Relaxed point defects in CuSCaSrScO3 (P4/nmm)

Each is one defect in a periodic cell, named by the atoms that it adds and removes. Nearby atoms may have rearranged, and its site needn't be the most stable one. Unless it was free, the lattice is the bulk crystal's, which may come from another functional.

S in place of one Ca atom (Ca15Cu16O48S17Sc16Sr16, charge -3, atomic moments summing to 0.8 μB), loosely relaxed in r2SCAN:
128
Lattice="7.9898 7.9898 0 -7.9898 7.9898 0 0 0 14.9565" pbc="T T T"
Cu -0.936 4.863 0.02
Cu -5.057 9.138 0.015
Cu 0.998 10.923 0.007
Cu -0.995 1.194 0.091
Cu 2.929 4.897 0.058
Cu -2.709 6.929 0.133
Cu 0.997 6.922 0.086
Cu 4.693 6.947 0.145
Cu -0.981 8.956 0.085
Cu 2.969 8.979 0.061
Cu -2.997 10.916 0.089
Cu 4.979 10.944 0.085
Cu -0.988 12.79 0.189
Cu 2.918 12.845 0.176
S -2.908 4.927 1.435
S 4.9 4.927 1.44
S 0.986 4.99 1.388
S -7.004 8.953 1.384
S -2.935 8.99 1.441
S 0.999 8.988 1.431
S 4.933 8.989 1.44
S 0.986 12.803 1.494
Ca -5.028 6.993 2.632
Ca -0.945 14.977 2.627
Ca -0.964 3.007 2.68
Ca 2.961 3.007 2.674
Ca -0.965 6.983 2.737
Ca 2.977 6.988 2.741
Ca -0.966 10.943 2.745
Ca 2.982 10.947 2.73
O -2.948 2.994 4.013
O 7.003 8.943 4.03
O -5.004 9.04 4.025
O -2.945 10.98 4.028
O 0.955 3.007 4.091
O 2.992 4.955 4.103
O -0.992 5.052 4.128
O -6.941 6.991 4.055
O -3.069 6.987 4.106
O 1.044 6.991 4.057
O 4.944 6.993 4.142
O -0.994 8.914 4.146
O 2.991 9.029 4.138
O 2.989 12.905 4.071
O -0.995 13.024 4.051
O 0.927 10.962 4.28
Sc 1.002 1.001 4.391
Sc -3.003 4.987 4.366
Sc 1.004 5.004 4.414
Sc -3.014 8.991 4.373
Sc 5.015 8.999 4.38
Sc -2.989 12.976 4.365
Sc 0.998 12.988 4.399
Sc 1.001 8.964 4.486
Sr -1.049 3.05 6.166
Sr -5.031 6.997 6.214
Sr -0.966 6.973 6.199
Sr 2.976 6.968 6.2
Sr -4.939 11.035 6.167
Sr -1.082 10.996 6.166
Sr 3.076 11.002 6.164
Sr -0.953 14.983 6.209
O 1.009 1.01 6.405
O -2.976 4.845 6.376
O 1.009 5.133 6.417
O -3.02 9.156 6.38
O 5.015 9.177 6.382
O -3.013 12.825 6.376
O 0.992 13.114 6.407
O 1.013 8.795 6.478
O -4.348 6.932 8.436
O 6.342 6.934 8.427
O -0.896 3.302 8.559
O 2.905 3.292 8.563
O -0.985 7.026 8.639
O 2.993 7.028 8.642
O -0.89 10.936 8.587
O 2.889 10.938 8.589
Sr 1.002 1.397 8.842
Sr -2.891 5.05 8.825
Sr 4.89 5.047 8.825
Sr -2.883 8.934 8.799
Sr 4.884 8.94 8.796
Sr 1.002 12.771 8.799
Sr 1.008 5.091 8.878
Sr 1.002 8.961 8.894
O -6.99 7.082 9.387
Sc -5.112 7.076 10.318
Sc -0.882 15.067 10.309
O -4.719 9.072 10.448
O 6.719 9.075 10.435
Sc -1.006 3.067 10.601
Sc 3.01 3.065 10.606
Sc -0.994 11.035 10.616
Sc 2.995 11.039 10.62
Sc -1.043 7.03 10.685
Sc 3.049 7.031 10.688
O 1.002 3.143 10.833
O -3.025 3.248 10.871
O 1.003 7.138 10.921
O -2.962 11.233 10.877
O -0.756 13.074 10.888
O 2.754 13.076 10.896
O -0.963 5.07 11.04
O 2.969 5.069 11.039
O -3.067 6.952 11.021
O 5.071 6.953 11.024
O -1.135 9.039 10.967
O 3.14 9.041 10.965
O 1 10.865 10.989
S -7.006 7.824 12.12
Ca -3.135 8.96 12.235
Ca 5.143 8.96 12.231
Ca 1.003 5.027 12.332
Ca -3.085 5.089 12.324
Ca 5.086 5.087 12.324
Ca 0.998 9.006 12.347
Ca 0.995 12.957 12.406
Cu 1.002 1.891 13.02
S -1.028 2.986 13.575
S -0.918 7.018 13.648
S 2.913 7.024 13.649
S -4.962 10.996 13.591
S -1.014 10.956 13.649
S 3.013 10.978 13.654
S -4.759 6.885 14.063
S 6.748 6.858 14.08
Cu -7.027 7.638 14.33

S in place of one Sc atom (Ca16Cu16O48S17Sc15Sr16, charge +1), loosely relaxed in r2SCAN:
128
Lattice="7.9898 7.9898 0 -7.9898 7.9898 0 0 0 14.9565" pbc="T T T"
Cu -0.952 1.013 0
Cu -2.932 3 0.007
Cu -1.003 4.929 0.014
Cu 2.991 5.001 0.008
Cu -1.069 8.987 0.006
Cu -3.062 10.985 0.001
Cu -0.995 13.045 0.007
S -3.019 5.01 1.332
S 0.989 4.977 1.344
S 0.966 9.021 1.312
S 5.018 8.996 1.341
S 4.996 4.995 1.357
S -6.976 8.976 1.372
S -3.083 9.002 1.403
S 0.983 13.069 1.405
Ca -4.896 6.895 2.557
Ca -1.032 11.018 2.641
Ca 2.88 3.081 2.678
Ca -0.999 6.977 2.652
Ca 2.964 7.025 2.66
Ca 6.904 7.108 2.679
Ca 3.011 10.987 2.652
Ca -0.844 2.838 2.811
O -5 5.019 4.024
O 2.983 5.066 4.022
O -3.021 6.997 4.022
O 0.949 7.037 4.021
O 4.917 7.004 4.029
O -1.036 9.042 4.021
O 2.949 9.042 4.007
O 0.944 11.026 4.028
O -2.98 2.988 4.063
O -0.99 4.977 4.057
O -3.125 10.975 4.075
O -0.99 13.113 4.072
O 1.091 3.057 4.24
O 6.925 8.894 4.241
Sc -2.97 4.969 4.341
Sc 4.967 5.018 4.336
Sc 0.973 9.016 4.348
Sc 1 5.041 4.402
O -6.842 7.141 4.391
O -5.144 8.838 4.39
Sc -2.969 8.981 4.386
Sc 4.943 8.988 4.405
Sc 1.004 12.96 4.384
S -6.732 8.729 4.514
Sr -0.949 2.95 6.044
Sr 3.003 3.105 6.094
Sr 6.88 6.979 6.097
O -6.884 8.879 6.084
Sr -4.821 6.82 6.182
Sr -0.96 6.992 6.165
Sr 2.966 7.024 6.157
Sr 2.986 10.944 6.163
Sr -0.987 10.98 6.164
O -3.01 5.009 6.381
O 4.962 5.018 6.372
O 1.044 5.119 6.419
O -2.897 8.938 6.383
O 0.964 9.024 6.374
O 4.861 8.952 6.421
O 1.044 12.895 6.383
O -0.888 2.881 8.485
O 7.038 7.04 8.508
O -5.042 10.929 8.508
O -4.984 6.98 8.551
O -0.997 7.015 8.565
O 2.979 7.006 8.569
O -0.992 10.979 8.556
O 2.967 10.993 8.565
Sr -2.972 4.975 8.825
Sr 1.004 5.015 8.812
Sr 4.991 5.003 8.81
Sr -6.946 8.949 8.813
Sr -2.975 8.974 8.801
Sr 1.003 8.988 8.808
Sr 4.968 8.976 8.814
Sr 1.005 12.959 8.802
Sc -0.971 2.968 10.516
Sc -4.994 10.971 10.536
Sc -0.986 14.98 10.536
Sc -4.98 6.977 10.58
Sc -0.99 6.989 10.585
Sc 2.992 6.995 10.588
Sc -0.998 10.985 10.574
Sc 2.997 10.979 10.584
O -2.976 2.985 10.831
O -0.987 4.972 10.832
O -0.98 0.987 10.886
O 1.01 2.976 10.888
O -4.98 4.985 10.908
O 2.998 4.983 10.853
O -6.982 6.986 10.87
O -2.987 6.977 10.908
O 0.999 6.986 10.932
O 5.003 6.989 10.86
O -4.989 8.979 10.875
O -1 8.99 10.911
O 3 8.989 10.928
O -3 10.984 10.872
O 0.998 10.988 10.916
O -0.998 12.987 10.873
Ca -2.975 4.972 12.264
Ca 1.004 4.965 12.259
Ca -6.986 8.984 12.26
Ca -3.003 8.991 12.263
Ca 0.995 8.993 12.288
Ca 5.022 8.984 12.259
Ca -2.994 12.98 12.254
Ca 0.996 12.989 12.262
S -0.997 2.992 13.583
S 2.984 3.002 13.6
S -4.996 7 13.613
S -1.004 6.976 13.634
S 3.011 6.978 13.613
S 6.99 6.999 13.597
S 3.015 10.994 13.637
S -1.022 11.006 13.659
Cu 0.977 2.966 14.945
Cu -7.006 7.034 14.935
Cu -2.981 7.03 14.94
Cu 1.01 6.995 14.932
Cu 4.994 7.004 14.946
Cu 1.001 11.054 14.949
Cu 2.933 12.981 14.948
Cu -5.037 9.009 14.952
Cu 2.994 8.977 14.951

S in place of one Sc atom (Ca16Cu16O48S17Sc15Sr16, charge -1), loosely relaxed in r2SCAN:
128
Lattice="7.9898 7.9898 0 -7.9898 7.9898 0 0 0 14.9565" pbc="T T T"
Cu 2.984 5.003 0.008
Cu -0.997 5.06 0.004
Cu 0.996 7.059 0.001
Cu -0.934 8.987 0.009
Cu 2.947 8.986 0.014
Cu 0.995 10.928 0.004
Cu -1.003 12.909 0.005
Cu 2.99 12.955 0.004
S -6.964 9 0.825
S -3 4.994 1.323
S 1.002 5.047 1.342
S 4.981 4.982 1.324
S -2.945 8.995 1.339
S 4.966 8.994 1.346
S 1.01 8.998 1.418
S 1.002 12.948 1.352
Ca -1.059 14.918 2.585
Ca -0.944 3.031 2.657
Ca -0.979 7.016 2.707
Ca 2.977 6.973 2.704
Ca -4.965 7.06 2.671
Ca -5.085 10.886 2.744
Ca -1.015 10.968 2.704
Ca 3.008 11.005 2.695
S 0.814 0.836 4.013
O -2.951 2.988 4.013
O -0.994 5.037 3.991
O -5.002 5.05 4.024
O -2.948 6.998 4.011
O 4.989 6.993 3.982
O 7.061 8.904 4.038
O -0.998 12.979 3.976
O 0.901 15.054 4.035
O 0.926 3.011 4.059
O 2.987 4.985 4.054
O 1.023 7.002 4.131
O -4.965 8.928 4.069
O -0.98 9.012 4.109
O 3.023 9.011 4.094
O -2.992 10.979 4.056
O 1.026 11.017 4.124
Sc 5.008 8.982 4.35
Sc -2.982 5.006 4.382
Sc 0.989 4.981 4.408
Sc 4.985 4.984 4.392
Sc -2.999 8.983 4.423
Sc 1.013 9.002 4.436
Sc 0.99 13.006 4.355
Sr 2.703 2.712 6.137
Sr -1.032 6.946 6.137
Sr 3.036 6.974 6.131
Sr -1.02 11.035 6.133
Sr 3.045 11.021 6.129
Sr -0.822 2.803 6.172
Sr 7.091 7.09 6.206
Sr -5.223 7.197 6.169
O 0.96 4.916 6.42
O -2.962 4.972 6.375
O 5.12 5.122 6.38
O -3.045 8.959 6.429
O 1.041 9.022 6.434
O 5.067 8.966 6.372
O 0.973 13.079 6.377
O 0.986 0.989 6.826
O -0.997 6.983 8.527
O 3.022 6.978 8.524
O -0.991 11.016 8.523
O 3.017 11.02 8.52
O -1.053 3.006 8.6
O 3.029 3.033 8.574
O -4.969 6.94 8.591
O 6.941 6.963 8.627
Sr 0.993 4.945 8.811
Sr -2.989 4.993 8.76
Sr -3.049 8.989 8.813
Sr 1.005 8.989 8.804
Sr 5.038 8.99 8.806
Sr -2.995 12.981 8.763
Sr 0.992 13.038 8.804
Sr 0.978 0.983 9.072
Sc -0.995 6.992 10.533
Sc 2.999 6.99 10.533
Sc -0.997 10.991 10.532
Sc 3.002 10.993 10.53
Sc -1.015 3.007 10.616
Sc 3.007 3.007 10.592
Sc -4.983 6.978 10.608
Sc 6.974 6.977 10.641
O 0.998 3.002 10.925
O -0.991 5.008 10.897
O 2.989 5.006 10.89
O -2.98 7 10.893
O 1.003 7.001 10.868
O 4.975 6.995 10.928
O -4.988 8.988 10.925
O -0.987 8.992 10.857
O 2.992 8.992 10.851
O -2.982 10.979 10.888
O 1.003 10.982 10.86
O 4.978 10.984 10.92
O -0.995 12.968 10.922
O 2.993 12.971 10.909
O 0.998 14.971 10.942
O 6.98 8.989 10.951
Ca 1.001 5.028 12.25
Ca -2.96 8.991 12.246
Ca 1.003 8.992 12.232
Ca -2.994 4.999 12.26
Ca 4.985 4.985 12.262
Ca 4.954 8.992 12.263
Ca 1.003 12.946 12.257
Ca -6.981 8.996 12.394
S -1.057 3.067 13.582
S 3.057 3.056 13.556
S -4.924 6.931 13.573
S 6.925 6.927 13.6
S -0.968 7.025 13.591
S 2.962 7.016 13.603
S -0.974 10.954 13.599
S 2.966 10.959 13.608
Cu 0.998 3.195 14.857
Cu -4.789 8.985 14.868
Cu 6.817 8.992 14.892
Cu -2.983 10.979 14.947
Cu 4.955 10.988 14.946
Cu 1 14.783 14.86
Cu -2.943 6.995 14.951
Cu 4.922 6.988 14.953

Sr in place of one O atom (Ca16Cu16O47S16Sc16Sr17, charge +2), loosely relaxed in r2SCAN:
128
Lattice="7.9898 7.9898 0 -7.9898 7.9898 0 0 0 14.9565" pbc="T T T"
Cu -4.948 4.995 0.004
Cu -0.963 4.995 0.003
Cu 3.042 4.993 0.004
Cu -5.05 8.988 0.002
Cu -1.005 8.989 0.007
Cu 3.065 8.989 0.002
Cu -0.964 12.983 0.003
S -2.953 4.966 1.298
S 1.018 4.954 1.289
S -3.04 8.989 1.333
S 1.038 8.99 1.297
S -2.953 13.012 1.299
S 1.018 13.023 1.289
S 0.927 0.999 1.444
S 5.102 8.989 1.416
Ca -0.984 3.148 2.564
Ca -0.988 7.046 2.618
Ca -0.987 10.932 2.618
Ca -0.983 14.829 2.564
Ca 2.941 2.946 2.672
Ca -5.049 7.042 2.672
Ca 3.102 7.057 2.656
Ca 3.102 10.921 2.655
O -4.971 4.986 3.924
O 3.019 5.002 3.925
O -3.042 7.021 3.949
O 1.071 7.029 3.9
O 1.071 10.948 3.899
O -3.041 10.957 3.949
O -0.98 5.126 3.992
O -0.98 12.853 3.991
O -2.841 2.988 4.075
O 0.888 3.004 4.059
O 5.149 7 4.074
O -0.982 8.988 4.055
O 3.072 8.989 4.08
O 0.888 14.974 4.059
O -5.04 8.99 4.187
Sc -3.008 5.042 4.274
Sc 1.057 5.068 4.255
Sc -3.002 8.989 4.337
Sc 1.045 8.989 4.309
Sc -3.008 12.935 4.274
Sc 1.057 12.91 4.255
Sc 0.941 0.999 4.48
Sc 5.049 8.988 4.567
O -0.975 1 5.068
Sr -0.943 3.512 5.93
Sr -0.944 14.466 5.929
Sr -0.976 7.087 6.108
Sr -0.972 10.891 6.108
Sr -4.844 6.973 6.156
Sr 2.931 7.026 6.188
Sr 2.929 10.95 6.187
Sr -4.848 11.005 6.156
O -2.989 5.123 6.309
O 1.01 5.175 6.299
O 1.01 12.803 6.298
O -2.988 12.853 6.309
O -2.925 8.99 6.377
O 0.982 8.988 6.357
O 4.617 8.989 6.577
Sr 6.899 8.988 7.52
O -1.029 3.343 8.378
O -1.026 14.634 8.378
O -4.821 7.007 8.619
O -0.985 6.997 8.57
O 2.829 6.996 8.642
O -4.82 10.972 8.62
O -0.987 10.983 8.57
O 2.83 10.981 8.641
Sr -2.952 5.062 8.756
Sr 0.966 5.058 8.751
Sr -2.908 8.988 8.828
Sr 0.898 8.991 8.83
Sr -2.952 12.917 8.756
Sr 0.967 12.918 8.75
Sr -6.493 8.989 9.033
Sr 4.424 8.988 9.029
O -0.973 0.999 9.973
Sc -1.009 2.97 10.394
Sc 6.981 7.018 10.393
Sc -0.996 6.964 10.614
Sc -0.995 11.015 10.614
Sc 2.926 6.948 10.688
Sc -4.923 6.954 10.658
Sc -4.923 11.023 10.658
Sc 2.926 11.029 10.687
O 1.003 2.904 10.834
O -6.986 7.084 10.834
O -1.017 4.943 10.875
O 4.986 7.123 10.862
O -4.894 8.989 10.943
O -0.977 8.989 10.862
O 4.986 10.854 10.862
O -1.017 13.035 10.876
O -4.973 4.998 11.01
O 3.016 4.99 11.011
O 0.963 6.917 11.033
O -2.96 6.96 11.017
O 2.853 8.989 10.955
O -2.959 11.018 11.016
O 0.963 11.06 11.034
Ca -2.936 4.926 12.286
Ca 0.943 4.904 12.28
Ca 5.054 5.062 12.286
Ca -6.869 8.988 12.337
Ca -2.947 8.989 12.315
Ca 0.943 8.989 12.33
Ca 0.944 13.074 12.28
Ca 4.871 8.989 12.357
S -0.979 2.911 13.528
S 7.011 7.077 13.528
S 2.974 2.979 13.638
S -5.017 7.008 13.638
S -0.991 6.978 13.641
S 3.053 7.002 13.642
S -0.991 11.001 13.64
S 3.052 10.977 13.641
Cu 0.98 2.934 14.946
Cu -2.933 2.95 14.944
Cu -2.994 7.009 14.946
Cu 1.043 6.985 14.946
Cu 5.058 7.038 14.944
Cu -7.01 7.054 14.946
Cu -2.994 10.969 14.945
Cu 1.042 10.993 14.946
Cu -0.975 0.999 14.955

Sr in place of one O atom (Ca16Cu16O47S16Sc16Sr17, charge +4), loosely relaxed in r2SCAN:
128
Lattice="7.9898 7.9898 0 -7.9898 7.9898 0 0 0 14.9565" pbc="T T T"
Cu -1.054 8.989 0.002
S -2.971 4.983 1.298
S 1.003 4.991 1.256
S 1.017 8.989 1.313
S -2.97 12.995 1.298
S 1.002 12.987 1.256
S -3.076 8.989 1.424
S 5.112 8.988 1.437
S 0.996 0.999 1.492
Ca -0.961 3.225 2.476
Ca 2.995 3.19 2.483
Ca -4.995 6.798 2.483
Ca -0.961 14.752 2.476
Ca -1.028 7.109 2.637
Ca 3.108 7.119 2.635
Ca -1.028 10.868 2.637
Ca 3.107 10.859 2.634
O 3.046 5.133 3.882
O 1.065 7.065 3.866
O 1.064 10.913 3.865
O 3.046 12.844 3.882
O 0.955 3.037 3.966
O -0.976 5.198 4.006
O -3.221 7.034 4.013
O -3.221 10.944 4.013
O -0.977 12.78 4.006
O 0.955 14.941 3.965
O -2.673 2.958 4.075
O 5.317 7.03 4.076
O -1.045 8.989 4.095
Sc 1.071 5.113 4.206
Sc -6.982 8.989 4.187
O 3.142 8.989 4.152
Sc 1.07 12.865 4.205
Sc -2.992 5.023 4.261
Sc 1.037 8.989 4.327
Sc -2.992 12.955 4.262
Sc -3.108 8.989 4.497
Sc 5.141 8.989 4.572
O -5.221 8.989 5.065
O -0.673 1 5.299
Sr -0.908 3.541 5.908
Sr -0.907 14.437 5.908
Sr 3.071 3.225 6.121
Sr -4.92 6.763 6.121
Sr -0.962 7.118 6.122
Sr -0.962 10.858 6.121
Sr 2.958 7.055 6.19
Sr 2.956 10.922 6.19
O -3.01 5.045 6.301
O 1.115 5.092 6.263
O -3.006 12.931 6.301
O 1.115 12.884 6.262
O -2.651 8.988 6.446
O 0.994 8.988 6.361
O 4.684 8.99 6.573
Sr 6.816 8.989 7.588
O -0.913 3.322 8.371
O -0.912 14.657 8.371
O -0.961 6.934 8.567
O -4.959 7.033 8.574
O 2.816 7.022 8.646
O -4.955 10.945 8.574
O -0.961 11.045 8.567
O 2.817 10.955 8.646
Sr 0.987 5.074 8.749
Sr 0.986 12.903 8.75
Sr -2.911 5.048 8.759
Sr -2.928 8.988 8.82
Sr 0.888 8.991 8.835
Sr -2.909 12.932 8.76
Sr -6.56 8.99 9.102
Sr 4.38 8.989 9.07
O 6.946 8.989 9.992
Sc -0.999 2.969 10.411
Sc 6.99 7.019 10.412
Sc 3.042 3.04 10.623
Sc -4.948 6.947 10.624
Sc -0.996 6.957 10.603
Sc -0.996 11.021 10.603
Sc 2.911 6.941 10.697
Sc 2.91 11.037 10.697
O 4.981 7.091 10.848
O -1.002 8.989 10.817
O 4.981 10.887 10.847
O 0.989 2.841 10.886
O -1.01 4.936 10.884
O -2.98 6.94 10.941
O -7.001 7.147 10.886
O -4.907 8.989 10.917
O -2.98 11.037 10.941
O -1.01 13.042 10.886
O 2.969 4.98 11.013
O 2.861 8.989 10.973
O 2.969 12.998 11.013
O 0.952 6.931 11.052
O 0.952 11.047 11.054
Ca -2.951 4.932 12.266
Ca 0.928 4.907 12.291
Ca 5.038 5.056 12.266
Ca -2.954 8.989 12.256
Ca 0.928 8.988 12.319
Ca 0.928 13.071 12.291
Ca -6.838 8.989 12.409
Ca 4.866 8.989 12.356
S -0.989 2.928 13.585
S -1.021 7.008 13.618
S 3.034 7.023 13.634
S 7 7.059 13.585
S -1.022 10.97 13.618
S 3.034 10.955 13.634
S 2.971 2.987 13.667
S -5.019 7 13.667
Cu 0.967 2.905 14.949
Cu -1.005 5.048 14.921
Cu 3.024 5.058 14.894
Cu 0.99 7.027 14.943
Cu -7.024 7.083 14.949
Cu -2.978 7.06 14.908
Cu 5.012 7.053 14.939
Cu -4.927 8.988 14.922
Cu 6.976 8.989 14.941
Cu -2.978 10.917 14.907
Cu 5.012 10.924 14.94
Cu 0.989 10.952 14.943
Cu -1.005 12.929 14.921
Cu 3.024 12.919 14.895
Cu 3.03 8.989 14.951

Sr in place of one O atom (Ca16Cu16O47S16Sc16Sr17, charge -2), loosely relaxed in r2SCAN:
128
Lattice="7.9898 7.9898 0 -7.9898 7.9898 0 0 0 14.9565" pbc="T T T"
Cu -0.982 5.033 0.001
Cu -3.016 6.932 0.002
Cu 3.039 8.979 0.018
Cu 1.002 10.933 0.002
Cu -3.08 11.017 0.008
Cu -0.999 12.917 0.002
Cu -0.666 0.996 0.099
Cu 5.114 7.722 0.131
Cu 5.114 10.237 0.096
S -2.975 4.872 1.25
S 4.986 5.157 1.198
S 1.003 4.982 1.295
S -2.974 8.982 1.27
S 0.994 8.969 1.25
S 1 13.003 1.267
S -6.747 9.007 1.358
S 5.826 9.008 2.045
Ca -0.887 3.26 2.636
Ca -0.967 7.063 2.619
Ca 3.197 7.085 2.64
Ca -0.967 10.913 2.599
Ca 3.236 10.881 2.644
Ca -0.913 14.714 2.6
Ca 2.916 2.956 2.696
Ca -5.044 7.06 2.687
O 1.104 7.049 3.825
O -3.033 10.945 3.821
O 1.153 10.938 3.789
O -4.944 5.043 3.945
O -3.001 7.056 3.861
O 3.034 5 3.958
O -0.961 5.163 4.01
O 3.125 8.971 4.028
O -0.96 12.788 4.009
O 0.921 3.031 4.101
O -0.95 9.019 4.05
O 0.887 14.955 4.061
O 5.156 6.94 4.233
O -5.026 8.983 4.228
O -2.889 3.046 4.277
Sc -2.979 5.086 4.335
Sc 1.069 5.106 4.308
Sc -2.988 9.006 4.33
Sc 1.093 8.998 4.28
Sc -2.99 12.898 4.329
Sc 1.088 12.875 4.263
Sc 0.937 0.995 4.621
Sc 5.145 8.985 4.598
O -0.949 1.02 5.249
Sr -0.897 14.452 5.99
Sr -0.954 3.515 6.085
Sr -0.961 7.109 6.128
Sr -0.963 10.889 6.141
Sr -4.871 7.001 6.161
Sr 3.005 7.057 6.163
Sr 3.005 10.921 6.187
Sr -4.888 10.973 6.189
O -2.941 5.308 6.331
O 0.976 5.322 6.309
O -2.88 9.017 6.35
O 1.023 9.023 6.315
O -2.964 12.722 6.33
O 1.009 12.694 6.283
O 4.564 8.952 6.581
Sr 7.024 8.909 7.582
O -1.749 3.116 8.431
O -1.02 7.084 8.542
O -1.196 14.556 8.473
O 2.914 6.958 8.58
O -4.794 7.065 8.603
O -4.725 10.903 8.622
O -1.022 10.949 8.574
O 2.834 10.998 8.618
Sr -3.057 5.146 8.782
Sr 1.097 5.055 8.755
Sr -2.891 9.004 8.833
Sr 0.928 9.018 8.832
Sr -3.006 12.881 8.786
Sr 0.981 12.971 8.755
Sr -6.421 9.016 8.892
Sr 4.464 9.097 8.994
O -0.691 0.983 10.231
Sc -1.121 2.973 10.324
Sc 6.92 6.979 10.426
Sc 2.935 6.949 10.629
Sc -4.962 6.988 10.642
Sc -1.015 6.98 10.565
Sc -1.022 11.009 10.613
O 0.959 3.172 10.714
Sc -4.953 10.997 10.65
Sc 2.902 11.063 10.682
O -4.698 5.021 10.812
O -1.255 4.954 10.815
O 3.265 4.981 10.801
O 0.952 6.662 10.768
O 2.656 8.998 10.835
O 0.938 11.345 10.812
O 0.972 14.799 10.796
O -2.975 7.237 10.9
O 4.957 7.291 10.909
O -0.735 8.994 10.868
O -5.142 8.992 11.023
O 4.946 10.708 11.019
O -2.978 10.762 10.961
O -1.257 13.012 10.979
Ca 0.871 1.016 12.153
Ca 0.851 4.914 12.242
Ca -2.982 4.865 12.332
Ca 0.841 13.06 12.318
Ca 4.958 5.069 12.377
Ca -3.024 8.976 12.358
Ca 0.955 8.975 12.387
Ca 4.737 8.97 12.457
S 2.747 6.842 13.413
S 2.745 11.134 13.445
S 2.954 3.014 13.547
S -1.014 2.928 13.613
S -1.048 6.95 13.552
S -4.996 6.971 13.56
S 6.982 7.085 13.614
S -1.065 10.966 13.608
Cu 0.992 3.008 14.888
Cu -4.956 4.986 14.946
Cu 2.971 4.989 14.922
Cu -6.957 7.001 14.896
Cu 1.004 7.005 14.945
Cu -4.933 8.986 14.856
Cu -0.995 8.928 14.951

Sr in place of one O atom (Ca16Cu16O47S16Sc16Sr17, charge -4), loosely relaxed in r2SCAN:
128
Lattice="7.9898 7.9898 0 -7.9898 7.9898 0 0 0 14.9565" pbc="T T T"
Cu -0.945 5.122 0.009
Cu -0.999 12.794 0.004
Cu -0.664 1.011 0.1
S 4.952 4.965 1.342
S -2.956 8.973 1.333
S 1.011 8.968 1.279
S 1.053 12.962 1.343
S -2.997 5.006 1.367
S 1.067 5.032 1.352
S -6.754 9.009 1.377
S 5.744 9.018 1.977
Ca -0.931 14.731 2.522
Ca -0.88 3.237 2.585
Ca -0.975 7.052 2.631
Ca 3.161 7.063 2.602
Ca -0.981 10.917 2.607
Ca 3.208 10.881 2.602
Ca 2.954 2.968 2.7
Ca -5.01 7.06 2.692
O 1.16 10.946 3.84
O 1.084 7.039 3.884
O -3.025 10.947 3.926
O 0.95 3.032 4.045
O -4.951 5.095 4.042
O -0.964 5.126 3.999
O -2.969 7.053 3.959
O -0.945 9.027 4.05
O 3.102 8.957 3.961
O -0.961 12.802 3.985
O 0.874 14.966 4.005
O 3.028 4.997 4.064
O -2.949 3.043 4.238
O 5.145 6.947 4.164
O -5.006 8.973 4.191
Sc 1.076 12.9 4.239
Sc -2.977 5.066 4.326
Sc 1.054 5.082 4.313
Sc 1.089 8.998 4.284
Sc -2.984 12.921 4.312
Sc -2.98 9.005 4.354
Sc 5.121 8.984 4.521
Sc 0.962 0.998 4.568
O -0.946 1.065 5.095
Sr -0.893 14.455 5.928
Sr -0.98 3.497 6.067
Sr 2.981 7.038 6.137
Sr -0.975 7.093 6.123
Sr -0.962 10.914 6.138
Sr -4.855 6.948 6.155
Sr -4.86 11.016 6.185
Sr 2.968 10.952 6.15
O -2.919 5.262 6.343
O 0.929 5.303 6.324
O 1.036 9.035 6.324
O 0.977 12.714 6.273
O -2.931 12.785 6.331
O -2.892 9.024 6.367
O 4.541 8.946 6.494
Sr 7.01 8.868 7.463
O -1.741 3.037 8.361
O -1.107 14.587 8.413
O -1.044 7.142 8.514
O -4.83 6.915 8.593
O 2.887 6.925 8.554
O -1.03 10.929 8.564
O -4.703 11.019 8.608
O 2.804 11.06 8.6
Sr 0.946 13.12 8.741
Sr 1.054 4.931 8.761
Sr -3.069 4.962 8.81
Sr 5.016 5.057 8.79
Sr -6.365 9.001 8.832
Sr -2.868 9.026 8.8
Sr 0.867 9.022 8.821
Sr 4.433 9.121 8.87
Sc -1.067 2.684 10.364
Sc -1.046 6.92 10.51
Sc 6.961 7.269 10.46
Sc -4.942 6.972 10.622
Sc 2.9 6.96 10.592
Sc -4.922 11.01 10.627
Sc -1.043 11.067 10.59
O 1.002 2.853 10.741
O -0.973 4.869 10.654
Sc 2.862 11.046 10.655
O 2.878 4.985 10.842
O 4.927 7.047 10.837
O -6.982 7.14 10.823
O -4.757 8.988 10.823
O -1.101 8.986 10.839
O 2.806 8.994 10.83
O 0.901 6.991 10.852
O 4.896 10.925 10.917
O 2.888 13.006 10.923
O -0.988 13.087 10.866
O -2.978 6.836 11.021
O 0.892 10.978 10.967
O -2.977 11.127 11.081
O 6.909 8.998 11.562
Ca 0.879 4.889 12.159
Ca 0.887 8.963 12.246
Ca 0.897 13.092 12.244
Ca 1.003 1.027 12.295
Ca -2.946 4.842 12.259
Ca 5.049 5.15 12.271
Ca -2.947 8.975 12.283
Ca 4.806 8.984 12.278
S 2.76 6.805 13.416
S 2.964 2.97 13.55
S 2.794 11.158 13.495
S -4.997 7.023 13.579
S -1.055 6.984 13.559
S -1.059 10.913 13.618
S -1.004 3.129 13.795
S -1.016 14.839 13.844
Cu 1.071 3.031 14.942
Cu 3.057 4.995 14.874
Cu -3.009 6.933 14.95
Cu -6.919 6.996 14.947
Cu 0.992 7.032 14.895
Cu 5.118 7.787 14.895
Cu -0.987 8.927 14.949
Cu -4.878 8.996 14.901
Cu 3.016 8.97 14.868
Cu 5.103 10.227 14.853
Cu 0.99 10.925 14.93
Cu -3.062 10.991 14.943
Cu -4.922 4.997 14.951
